Relaxed structures from a DFT study of these cases:
- an O vacancy with added S near the interface of amorphous HfO2 on amorphous InGaZn4O7
- an O vacancy near the interface of amorphous HfO2 on amorphous InGaZn4O7

They can include metastable forms and reference structures, such as a clean host or a free molecule. Learned potentials proposed many of the starting structures, and made any amorphous part.

A periodic cell (Ga11Hf40In11O156SZn44, charge +3, net moment 1 μB), relaxed in r2SCAN:
263
Lattice="11 0 0 0 11 0 0 0 26.5684" pbc="T T T"
O 4.397 8.537 0.191
O 10.953 7.067 0.537
O 2.973 6.409 0.649
O 9.731 9.449 0.83
In 1.453 2.473 0.859
O 6.758 8.928 0.974
Zn 7.344 7.075 1.124
Zn 0.17 10.739 1.059
O 6.184 5.515 1.279
O 1.887 9.919 1.426
Zn 5.896 1.771 1.473
O 1.269 4.436 1.494
Zn 2.869 8.306 1.493
O 5.167 10.957 1.517
In 8.008 10.471 1.576
O 10.851 1.527 2.01
Zn 4.448 5.973 1.988
Zn 3.316 0.026 2.165
O 7.816 1.429 2.21
Zn 10.189 7.897 2.179
O 2.624 1.828 2.476
O 5.383 3.242 2.566
Zn 5.539 9.121 2.594
Ga 9.294 2.352 2.745
O 8.895 4.117 2.663
Zn 6.923 4.351 2.688
O 8.436 7.255 2.777
O 4.242 7.764 2.896
Zn 1.477 5.173 3.226
O 3.455 5.395 3.608
O 0.121 6.527 3.644
O 7.054 9.984 3.594
Zn 0.973 1.837 3.709
In 3.729 3.196 3.741
O 10.251 9.19 3.905
O 4.007 10.567 4.008
In 9.05 5.707 4.109
Zn 5.786 0.239 4.434
O 1.712 3.509 4.439
Zn 8.217 8.696 4.429
O 9.943 1.895 4.491
O 2.185 8.388 4.546
O 7.085 4.916 4.598
Ga 3.586 7.032 4.623
Zn 10.136 10.961 4.703
Ga 0.408 7.98 4.767
O 5.045 2.081 5.044
O 1.273 0.326 5.094
Ga 2.732 10.053 5.164
Zn 6.374 3.402 5.476
O 8.273 7.229 5.67
O 5.02 7.416 5.737
Zn 1.047 4.7 5.887
O 10.05 4.992 5.864
Zn 6.522 6.195 6.048
Zn 9.563 3.09 6.083
O 8.906 10.464 6.117
O 2.369 6.126 6.163
O 5.992 10.871 6.435
Ga 1.208 1.396 6.631
O 0.114 7.999 6.589
O 7.768 2.48 6.732
Zn 4.701 1.379 6.804
Zn 5.296 9.001 6.822
Ga 7.683 0.564 6.927
O 0.447 3.022 6.927
O 5.392 4.558 6.876
O 3.226 9.536 6.905
In 9.475 6.619 7.305
O 2.875 1.206 7.41
Zn 3.741 5.391 7.354
Zn 10.187 9.625 7.352
Zn 1.994 7.75 7.528
O 0.207 0.29 7.741
O 7.65 5.617 8.019
In 6.626 3.75 8.437
O 5.248 2.129 8.548
O 6.226 8.443 8.49
Ga 2.626 10.546 8.476
O 7.721 0.374 8.744
Zn 0.626 3.99 8.683
O 10.705 5.696 8.748
O 3.511 6.946 8.651
O 9.396 8.482 8.767
O 2.588 4.226 8.859
O 1.535 9.113 8.986
Zn 3.314 2.452 9.191
Ga 0.223 1.042 9.435
Zn 5.773 0.589 9.574
In 6.731 6.611 9.604
Zn 4.476 8.421 9.584
O 4.183 10.362 9.604
O 10.599 2.711 9.749
O 2.025 0.898 9.838
In 7.747 9.492 9.806
O 5.382 5.028 10.08
In 3.336 5.637 10.303
In 10.921 9.06 10.317
O 10.101 0.042 10.443
Ga 10.211 6.06 10.448
Zn 8.292 1.481 10.461
O 7.393 3.256 10.49
O 8.412 6.277 10.933
O 6.378 8.166 11.038
O 6.934 0.141 11.086
O 4.006 2.249 11.085
O 0.514 7.206 11.158
Zn 5.56 3.43 11.344
O 3.77 7.507 11.386
In 3.324 0.154 11.491
O 9.064 9.008 11.513
Zn 10.653 2.777 11.683
Zn 8.389 4.475 11.723
O 10.445 4.713 11.745
O 1.56 10.027 12.038
O 2.496 4.845 12.079
Zn 2.143 8.21 12.124
O 9.07 1.712 12.402
Zn 2.663 2.816 12.398
Zn 7.902 7.81 12.4
Zn 9.483 10.746 12.354
Ga 5.13 8.147 12.514
O 4.758 9.974 12.571
Zn 0.859 5.821 12.651
O 0.919 2.109 12.918
Zn 6.461 10.96 12.937
O 5.053 3.926 13.228
O 6.416 6.966 13.418
O 3.507 0.984 13.501
O 8.142 4.357 13.681
Zn 3.404 4.979 13.807
O 1.708 7.332 13.773
Zn 1.084 10.737 13.787
O 6.604 1.745 13.878
Ga 8.318 2.48 13.936
Zn 6.33 5.084 13.949
O 7.278 9.479 13.941
O 10.15 9.923 13.99
O 10.247 6.214 14.203
O 4.426 8.248 14.428
O 2.808 3.194 14.504
Zn 0.066 8.23 14.516
Zn 3.958 10.304 14.511
Hf 4.721 2.202 14.64
Hf 0.869 2.559 14.914
O 9.772 2.321 15.139
S 0.241 5.23 15.116
O 2.153 9.623 15.198
O 0.99 0.754 15.494
O 3.223 5.688 15.545
O 8.391 7.663 15.488
Hf 6.194 7.796 15.451
Hf 8.575 9.774 15.466
Hf 8.75 5.648 15.615
Hf 2.772 7.68 15.702
O 4.893 0.552 15.883
O 6.636 5.795 15.875
O 7.911 0.555 16.217
O 4.916 3.52 16.19
O 0.758 7.181 16.195
O 8.106 3.836 16.303
O 10.369 9.37 16.47
O 6.738 9.338 16.62
O 1.477 3.341 16.767
O 4.684 7.483 16.811
Hf 8.933 2.096 17.087
Hf 3.195 4.41 17.117
Hf 1.212 10.414 17.053
O 9.585 5.975 17.448
Hf 6.08 0.041 17.483
Hf 6.466 4.339 17.511
O 2.441 8.762 17.56
Hf 10.506 7.742 17.774
O 10.398 0.807 17.936
O 2.114 0.828 18.056
O 7.294 2.624 18.268
O 10.127 3.361 18.259
O 2.839 6.071 18.282
O 4.734 4.244 18.546
Hf 0.877 2.278 18.571
Hf 3.981 7.879 18.594
O 4.841 9.832 18.649
O 8.777 8.461 18.695
O 7.615 0.134 18.848
O 7.392 5.556 18.806
O 0.239 9.473 18.812
O 5.169 1.448 19.158
O 2.284 3.702 19.208
Hf 9.272 4.921 19.321
O 0.485 6.987 19.423
Hf 9.43 10.436 19.516
O 5.606 7.426 19.803
Hf 4.185 3.131 20.145
Hf 1.827 5.536 20.149
Hf 7.656 7.694 20.22
Hf 7.202 1.82 20.279
Hf 4.39 10.893 20.349
O 2.448 10.259 20.422
O 0.637 1.923 20.542
O 8.505 3.532 20.512
O 2.901 7.508 20.488
Hf 1.127 8.746 20.503
O 9.05 1.051 20.672
O 10.889 4.654 20.686
O 8.946 6.364 20.881
O 5.909 3.271 21.106
O 8.58 9.337 21.069
O 10.953 10.324 21.134
O 3.382 1.529 21.152
O 3.569 4.899 21.18
O 6.184 0.36 21.311
Hf 10.004 2.621 21.616
Hf 4.769 7.33 21.701
O 4.639 9.41 21.8
Hf 1.622 0.611 21.852
O 10.97 7.919 22.096
O 6.73 8.048 22.149
O 1.425 5.901 22.271
Hf 10.193 5.861 22.491
O 5.853 5.824 22.569
O 7.88 2.374 22.664
Hf 9.834 9.752 22.822
O 10.857 1.132 22.929
O 1.786 9.605 22.925
Hf 6.331 10.067 22.855
O 1.791 3.229 22.973
Hf 6.605 3.975 22.95
O 10.323 3.893 23.181
Hf 3.007 4.655 23.173
O 3.579 7.161 23.323
O 8.297 5.414 23.429
O 8.197 10.756 23.446
Hf 1.544 7.627 23.518
O 4.668 3.441 23.624
O 8.859 8.152 23.745
O 2.347 0.939 23.783
Hf 7.119 7.023 24.067
O 5.687 0.524 24.185
Hf 0.588 2.41 24.487
O 10.945 6.63 24.477
O 5.919 8.77 24.53
Hf 7.808 1.408 24.644
O 10.837 9.56 24.649
Hf 4.066 1.864 24.882
O 7.232 3.482 24.939
Zn 9.18 4.054 24.914
O 2.44 5.66 24.853
Hf 1.874 10.373 25.011
O 9.582 1.993 25.078
O 5.606 6.012 25.191
O 2.202 8.361 25.285
Hf 3.951 7.11 25.487
O 2.429 2.87 25.608
O 0.01 4.024 25.741
Hf 9.851 8.043 25.651
O 3.677 10.985 25.76
O 8.161 6.996 25.895
O 0.839 0.82 26.032
O 7.321 0.233 26.238
Hf 5.539 10.103 26.155
Zn 5.957 4.342 26.253
O 5.18 2.53 26.357
Hf 1.105 5.588 26.43

A periodic cell (Ga11Hf40In11O156SZn44, charge +3, net moment 1 μB), relaxed in r2SCAN:
263
Lattice="11 0 0 0 11 0 0 0 26.5684" pbc="T T T"
O 4.387 8.572 0.142
O 2.959 6.457 0.628
O 10.995 7.134 0.554
O 9.721 9.477 0.829
In 1.395 2.55 0.868
O 6.772 8.906 0.932
Zn 7.363 7.053 1.099
O 1.912 9.992 1.113
Zn 0.059 10.821 1.145
O 6.173 5.518 1.272
Zn 5.907 1.776 1.406
O 1.26 4.503 1.488
Zn 2.89 8.337 1.46
O 5.221 10.94 1.531
In 7.97 10.47 1.586
Zn 4.427 5.982 1.957
Zn 3.359 0.088 2.092
O 10.819 1.564 2.07
O 7.794 1.427 2.233
Zn 10.16 7.886 2.176
O 2.582 1.831 2.455
O 5.333 3.236 2.493
Zn 5.55 9.096 2.549
O 8.854 4.12 2.682
Zn 6.873 4.345 2.69
Ga 9.247 2.36 2.803
O 8.416 7.256 2.78
O 4.21 7.787 2.87
Zn 1.464 5.203 3.231
O 3.449 5.409 3.591
O 7.028 9.963 3.591
Zn 0.957 1.855 3.737
In 3.712 3.2 3.716
O 0.089 6.527 3.659
O 10.242 9.207 3.892
O 3.939 10.601 3.966
In 9.011 5.709 4.122
Zn 5.739 0.225 4.403
O 1.701 3.528 4.431
O 9.906 1.9 4.537
O 2.156 8.4 4.512
Zn 8.199 8.706 4.456
O 7.039 4.914 4.597
Ga 3.563 7.041 4.611
Zn 10.111 10.965 4.73
Ga 0.381 7.984 4.769
O 5.023 2.088 5.024
O 1.238 0.332 5.101
Ga 2.704 10.062 5.155
Zn 6.351 3.4 5.499
O 8.244 7.223 5.679
O 5.001 7.428 5.714
Zn 1.021 4.708 5.886
O 10.021 4.995 5.876
Zn 9.535 3.097 6.122
Zn 6.487 6.193 6.054
O 8.866 10.433 6.117
O 2.35 6.135 6.153
O 5.957 10.87 6.41
Ga 1.177 1.399 6.646
O 0.089 8 6.588
O 7.737 2.471 6.746
Zn 4.674 1.383 6.79
Zn 5.273 8.997 6.825
Ga 7.649 0.549 6.926
O 0.436 3.035 6.933
O 5.368 4.561 6.889
O 3.202 9.532 6.889
In 9.449 6.618 7.32
O 2.85 1.195 7.405
Zn 3.708 5.384 7.361
Zn 10.167 9.624 7.368
Zn 1.969 7.748 7.53
O 0.144 0.314 7.74
O 7.631 5.602 8.033
O 5.22 2.117 8.543
In 6.598 3.741 8.456
O 6.203 8.424 8.488
Ga 2.613 10.537 8.476
O 7.684 0.355 8.743
Zn 0.607 3.989 8.699
O 3.479 6.941 8.659
O 10.68 5.693 8.764
O 9.375 8.471 8.772
O 2.572 4.218 8.86
O 1.488 9.124 8.962
Zn 3.293 2.442 9.2
Ga 0.201 1.038 9.446
Zn 5.754 0.581 9.575
In 6.717 6.591 9.623
Zn 4.464 8.404 9.597
O 4.164 10.346 9.601
O 2.006 0.884 9.835
O 10.588 2.71 9.768
In 7.721 9.478 9.807
O 5.362 5.007 10.088
In 3.315 5.624 10.312
In 10.902 9.052 10.333
O 10.074 0.042 10.454
Zn 8.269 1.464 10.5
O 7.379 3.239 10.511
Ga 10.185 6.044 10.47
O 8.386 6.249 10.962
O 6.351 8.151 11.039
O 6.91 0.127 11.095
O 3.988 2.233 11.091
O 0.487 7.196 11.174
Zn 5.548 3.406 11.363
O 3.745 7.489 11.397
In 3.311 0.137 11.496
O 9.034 8.999 11.508
Zn 10.616 2.761 11.705
Zn 8.374 4.445 11.774
O 10.424 4.7 11.766
O 1.549 9.998 12.026
O 2.469 4.829 12.083
Zn 2.116 8.176 12.158
Zn 2.651 2.801 12.414
Zn 7.885 7.798 12.413
Zn 9.456 10.733 12.362
O 9.053 1.691 12.465
Ga 5.109 8.122 12.524
O 4.744 9.951 12.568
Zn 0.827 5.802 12.68
O 0.906 2.114 12.921
Zn 6.445 10.94 12.954
O 5.041 3.906 13.24
O 6.393 6.93 13.411
O 3.509 0.963 13.509
O 8.148 4.314 13.733
Zn 3.386 4.96 13.799
O 1.689 7.292 13.805
Zn 1.061 10.669 13.784
O 6.58 1.731 13.871
O 7.259 9.433 13.947
Ga 8.315 2.425 14.048
Zn 6.337 5.05 13.955
O 10.14 9.881 13.973
O 10.271 6.151 14.256
O 4.43 8.235 14.44
O 2.808 3.175 14.531
Zn 3.939 10.276 14.505
Hf 4.713 2.189 14.648
Zn 0.053 8.181 14.598
Hf 0.836 2.513 14.919
O 9.778 2.319 15.242
S 0.248 5.174 15.193
O 2.145 9.574 15.187
Hf 6.218 7.779 15.436
Hf 8.599 9.753 15.45
O 0.98 0.698 15.46
O 3.269 5.674 15.533
O 8.407 7.605 15.456
Hf 8.761 5.581 15.653
Hf 2.783 7.649 15.729
O 4.911 0.515 15.886
O 6.644 5.778 15.874
O 7.92 0.573 16.101
O 4.936 3.481 16.226
O 0.782 7.146 16.272
O 8.027 3.749 16.351
O 10.381 9.302 16.445
O 6.8 9.315 16.624
O 1.454 3.343 16.747
O 4.728 7.462 16.816
Hf 1.227 10.388 17.048
Hf 3.195 4.386 17.092
Hf 8.865 2.022 17.26
Hf 6.109 0.009 17.429
Hf 6.433 4.439 17.538
O 9.558 5.937 17.503
O 2.5 8.781 17.552
Hf 10.491 7.703 17.826
O 10.46 0.781 17.903
O 2.177 0.837 17.953
O 2.844 6.079 18.231
O 10.135 3.291 18.357
Hf 0.932 2.255 18.52
O 4.724 4.277 18.547
O 7.784 0.509 18.639
O 7.551 3.085 18.636
Hf 4.002 7.875 18.592
O 4.931 9.829 18.618
O 8.77 8.571 18.678
O 7.322 5.756 18.791
O 0.251 9.48 18.796
O 5.247 1.493 19.138
O 2.315 3.701 19.141
Hf 9.03 4.747 19.332
O 0.544 7.034 19.446
Hf 9.49 10.479 19.514
O 5.608 7.478 19.822
Hf 4.185 3.118 20.129
Hf 1.843 5.542 20.092
Hf 7.661 7.709 20.17
O 2.508 10.289 20.267
Hf 4.453 10.893 20.308
O 0.847 1.878 20.502
Hf 7.241 1.915 20.454
O 2.952 7.487 20.461
Hf 1.188 8.765 20.522
O 9.147 1.194 20.642
O 10.913 4.623 20.606
O 8.98 6.363 20.742
O 8.529 3.671 20.967
O 8.555 9.425 21.046
O 5.893 3.398 21.055
O 10.947 10.352 21.084
O 6.304 0.257 21.184
O 3.494 1.485 21.228
O 3.525 4.854 21.155
Hf 10.278 2.65 21.536
Hf 4.774 7.4 21.72
O 4.663 9.459 21.816
Hf 1.729 0.51 21.888
O 10.855 7.892 22.089
O 6.779 8.053 22.121
O 1.406 5.912 22.249
Hf 10.206 5.825 22.35
O 1.814 9.43 22.52
O 5.819 5.877 22.587
O 7.473 2.19 22.686
Hf 9.862 9.78 22.809
Hf 6.433 10.06 22.811
O 10.941 1.145 22.867
Hf 6.672 4.047 22.897
O 1.885 3.147 23.023
O 10.389 3.875 23.164
Hf 3.031 4.67 23.151
O 8.343 5.497 23.33
O 3.538 7.136 23.302
Hf 1.491 7.681 23.48
O 8.254 10.803 23.466
O 4.71 3.499 23.62
O 8.824 8.28 23.823
O 2.309 0.714 23.898
Hf 7.152 7.042 24.075
O 5.671 0.437 24.173
Hf 0.605 2.349 24.491
O 10.955 6.638 24.518
O 5.932 8.754 24.49
Hf 7.741 1.458 24.634
O 0.005 9.521 24.563
Hf 4.08 1.882 24.816
O 7.337 3.601 24.893
Zn 9.262 4.077 24.886
O 2.486 5.609 24.875
O 9.566 1.992 24.967
O 5.64 6.055 25.206
O 2.252 8.389 25.218
Hf 3.959 7.111 25.442
Hf 1.944 10.382 25.458
O 2.466 2.785 25.633
Hf 9.877 8.069 25.633
O 0.062 3.988 25.756
O 3.762 0.1 25.9
O 8.226 6.953 25.893
O 0.738 0.886 26.127
Hf 5.582 10.104 26.1
O 7.325 0.249 26.241
O 5.318 2.513 26.229
Zn 6.008 4.369 26.208
Hf 1.103 5.633 26.395

A periodic cell (Ga11Hf40In11O156SZn44, charge +4), relaxed in r2SCAN:
263
Lattice="11 0 0 0 11 0 0 0 26.5684" pbc="T T T"
O 4.355 8.535 0.129
O 10.953 7.096 0.532
O 2.924 6.423 0.635
O 9.699 9.45 0.822
In 1.373 2.516 0.872
O 6.735 8.891 0.953
Zn 7.34 7.043 1.118
O 1.892 9.965 1.12
Zn 0.035 10.791 1.169
O 6.152 5.506 1.274
Zn 5.881 1.757 1.431
O 1.225 4.469 1.498
Zn 2.876 8.313 1.473
O 5.193 10.923 1.53
In 7.953 10.448 1.593
Zn 4.41 5.964 1.97
Zn 3.335 0.069 2.112
O 10.802 1.538 2.079
O 7.781 1.411 2.222
Zn 10.146 7.863 2.175
O 2.568 1.818 2.46
O 5.32 3.233 2.497
Zn 5.531 9.089 2.589
O 8.843 4.108 2.688
Zn 6.865 4.338 2.697
Ga 9.23 2.345 2.809
O 8.403 7.245 2.784
O 4.195 7.771 2.872
Zn 1.448 5.186 3.238
O 3.431 5.398 3.6
O 7.021 9.958 3.599
Zn 0.943 1.851 3.745
In 3.701 3.19 3.725
O 0.084 6.527 3.651
O 10.239 9.203 3.884
O 3.941 10.586 3.974
In 9.007 5.702 4.129
Zn 5.737 0.228 4.412
O 1.694 3.518 4.444
O 9.902 1.897 4.541
O 2.154 8.397 4.52
Zn 8.201 8.709 4.472
O 7.032 4.916 4.597
Ga 3.551 7.03 4.625
Zn 10.121 10.961 4.727
Ga 0.377 7.983 4.766
O 5.024 2.088 5.028
O 1.239 0.329 5.11
Ga 2.702 10.057 5.167
Zn 6.348 3.405 5.505
O 8.247 7.219 5.687
O 4.998 7.432 5.712
Zn 1.029 4.704 5.905
O 10.03 4.997 5.881
Zn 6.487 6.2 6.05
Zn 9.543 3.099 6.127
O 8.871 10.428 6.108
O 2.359 6.133 6.169
O 5.962 10.868 6.413
O 0.096 8.004 6.588
Ga 1.185 1.403 6.652
O 7.742 2.474 6.743
Zn 4.685 1.383 6.797
Zn 5.279 8.996 6.827
Ga 7.657 0.551 6.914
O 5.381 4.576 6.9
O 3.205 9.529 6.901
O 0.44 3.037 6.959
In 9.462 6.62 7.328
O 2.862 1.198 7.403
Zn 3.719 5.391 7.38
Zn 10.176 9.633 7.363
Zn 1.975 7.754 7.536
O 0.161 0.315 7.754
O 7.658 5.6 8.057
O 5.234 2.126 8.547
In 6.62 3.744 8.454
O 6.212 8.42 8.494
Ga 2.627 10.545 8.483
O 7.698 0.356 8.728
Zn 0.612 3.993 8.73
O 3.485 6.951 8.681
O 10.701 5.708 8.785
O 9.389 8.476 8.765
O 2.581 4.231 8.885
O 1.511 9.124 8.985
Zn 3.314 2.455 9.194
Ga 0.224 1.058 9.454
Zn 5.79 0.589 9.569
In 6.736 6.594 9.635
Zn 4.478 8.416 9.593
O 4.19 10.359 9.606
O 2.031 0.903 9.833
O 10.604 2.717 9.821
In 7.739 9.483 9.795
O 5.376 5.02 10.105
In 3.335 5.638 10.33
In 10.908 9.064 10.324
O 10.077 0.066 10.443
Zn 8.322 1.486 10.472
O 7.4 3.235 10.503
Ga 10.191 6.036 10.489
O 8.396 6.245 10.991
O 6.389 8.168 11.049
O 6.967 0.149 11.088
O 4.009 2.259 11.099
O 0.485 7.212 11.219
Zn 5.584 3.418 11.366
O 3.788 7.506 11.437
In 3.345 0.174 11.49
O 9.064 9.002 11.49
Zn 10.63 2.741 11.782
Zn 8.38 4.415 11.795
O 10.422 4.685 11.783
O 1.605 10.027 12.023
O 2.447 4.879 12.109
Zn 2.141 8.206 12.121
Zn 9.405 10.763 12.321
Zn 2.67 2.853 12.396
Zn 7.929 7.787 12.405
O 9.075 1.71 12.549
Ga 5.162 8.19 12.527
O 4.794 10.018 12.58
Zn 0.798 5.822 12.687
Zn 6.498 0.012 12.948
O 0.986 2.023 12.924
O 5.029 3.964 13.222
O 3.506 1.026 13.538
O 6.404 7.007 13.459
O 8.057 4.36 13.723
Zn 1.096 10.916 13.697
Zn 3.403 5.048 13.799
O 1.766 7.376 13.848
O 6.576 1.781 13.864
O 7.399 9.492 13.892
O 10.227 9.955 13.886
Zn 6.294 5.123 13.976
Ga 8.388 2.392 14.197
O 10.427 6.192 14.252
Zn 0.153 8.337 14.417
O 2.83 3.284 14.532
O 4.539 8.36 14.494
Zn 3.978 10.36 14.499
Hf 4.752 2.259 14.619
Hf 0.92 2.611 14.932
O 10.028 3.238 14.955
O 2.16 9.69 15.171
Hf 8.725 9.84 15.343
S 0.385 5.521 15.431
O 8.48 7.558 15.429
O 0.769 0.782 15.496
Hf 8.847 5.366 15.526
Hf 6.381 7.814 15.478
O 8.567 0.89 15.603
O 3.349 5.755 15.554
Hf 2.936 7.755 15.641
O 4.91 0.595 15.916
O 6.738 5.772 15.919
O 4.964 3.534 16.208
O 7.95 3.575 16.31
O 0.862 6.764 16.294
O 10.51 9.107 16.303
O 6.897 9.547 16.507
O 1.534 3.331 16.799
O 4.832 7.53 16.847
Hf 1.201 10.381 17.002
Hf 3.242 4.398 17.081
Hf 8.844 1.984 17.375
Hf 5.906 0.007 17.525
Hf 6.464 4.439 17.539
O 9.503 5.848 17.505
O 2.441 8.682 17.467
Hf 10.38 7.646 17.799
O 10.462 0.724 17.914
O 2.188 0.788 17.933
O 2.885 6.033 18.286
O 7.771 0.471 18.357
O 10.138 3.249 18.353
Hf 0.951 2.215 18.512
O 4.749 4.219 18.546
Hf 3.949 7.8 18.589
O 8.726 8.505 18.637
O 4.82 9.8 18.64
O 7.556 3.09 18.69
O 0.197 9.425 18.742
O 7.305 5.749 18.863
O 5.242 1.445 19.153
O 2.306 3.674 19.184
Hf 9.035 4.737 19.363
O 0.502 6.987 19.39
Hf 9.467 10.428 19.491
O 5.548 7.46 19.828
Hf 4.144 3.122 20.147
Hf 1.797 5.513 20.116
Hf 7.614 7.642 20.176
O 2.458 10.266 20.265
Hf 4.399 10.86 20.366
O 9.092 1.185 20.524
O 0.823 1.841 20.489
Hf 7.188 1.938 20.529
O 2.889 7.473 20.481
Hf 1.133 8.734 20.496
O 10.891 4.589 20.611
O 8.956 6.336 20.787
O 8.522 3.645 20.991
O 8.532 9.378 20.998
O 10.895 10.327 21.042
O 5.851 3.409 21.084
O 6.305 0.204 21.158
O 3.474 1.463 21.239
O 3.499 4.84 21.178
Hf 10.255 2.619 21.522
Hf 4.73 7.371 21.733
O 4.614 9.443 21.848
Hf 1.685 0.486 21.896
O 10.837 7.863 22.058
O 6.738 8.036 22.109
O 1.368 5.869 22.26
Hf 10.162 5.795 22.408
O 1.751 9.418 22.506
O 5.801 5.862 22.582
O 7.42 2.172 22.679
O 10.882 1.095 22.846
Hf 9.841 9.74 22.794
Hf 6.402 10.034 22.824
O 1.825 3.084 22.987
Hf 6.598 4.031 22.956
O 10.354 3.83 23.161
Hf 2.953 4.616 23.165
O 3.502 7.114 23.313
O 8.302 5.446 23.385
O 8.229 10.774 23.436
Hf 1.459 7.663 23.47
O 4.653 3.475 23.635
O 8.802 8.239 23.792
O 2.255 0.68 23.907
Hf 7.118 7.026 24.084
O 5.646 0.422 24.17
Hf 0.559 2.3 24.492
O 10.906 6.608 24.48
O 5.925 8.739 24.494
Hf 7.711 1.411 24.639
O 10.968 9.492 24.551
Hf 4.046 1.849 24.84
O 7.29 3.537 24.919
Zn 9.219 4.034 24.894
O 2.438 5.572 24.879
O 9.535 1.949 24.961
O 5.604 6.012 25.194
O 2.206 8.352 25.218
Hf 3.915 7.064 25.452
Hf 1.91 10.346 25.477
O 2.418 2.763 25.617
Hf 9.845 8.048 25.628
O 0.021 3.953 25.751
O 3.731 0.064 25.896
O 8.18 6.963 25.895
O 0.705 0.854 26.136
Hf 5.553 10.071 26.122
O 7.307 0.211 26.235
Zn 5.97 4.339 26.239
O 5.259 2.489 26.255
Hf 1.066 5.589 26.409
